Relaxed surfaces of HgF2 (Fm-3m)

Miller indices refer to the conventional cell with roughly a = 5.5 Å. A slab's termination, or an adsorbate's site, needn't be the most stable one. Unless it was free, the lattice is the bulk crystal's, which may come from another functional.

A (111) slab with NH3 added as an adsorbate (F24H3Hg12N), relaxed in r2SCAN with the first 20 atoms held:
40
Lattice="3.9225 6.794 0 -3.9225 6.794 0 0 0 22.1469" pbc="T T F"
F -0.362 4.293 5.696
F -1.616 7.69 5.696
F 2.306 7.69 5.696
F -0.362 11.087 5.696
Hg -0.02 6.641 6.544
Hg -1.959 10.038 6.544
Hg 1.964 10.038 6.544
Hg -0.02 13.435 6.544
F 0.295 2.202 7.353
F -2.274 5.599 7.353
F 1.648 5.599 7.353
F 0.295 8.996 7.353
F -1.897 3.387 9.045
F -0.082 6.784 9.045
F 3.841 6.784 9.045
F -1.897 10.181 9.045
Hg 0.06 2.258 9.828
Hg -2.039 5.655 9.828
Hg 1.883 5.655 9.828
Hg 0.06 9.052 9.828
F -0.069 4.54 10.604
F 2 7.963 10.602
F 0.014 11.26 10.599
F -1.958 7.918 10.763
F 1.956 5.654 12.112
F 0.047 2.39 12.275
F -2.124 5.626 12.288
F 0.102 8.948 12.282
Hg -1.947 7.927 12.977
Hg 0.007 4.507 13.074
Hg 1.943 7.911 13.079
Hg -0.004 11.34 13.084
F -1.954 3.388 13.909
F 0.145 6.472 14.03
F -1.768 10.472 14.036
F 3.547 6.801 14.064
N -1.989 7.907 15.125
H -1.205 7.33 15.409
H -2.89 7.506 15.37
H -1.893 8.876 15.411
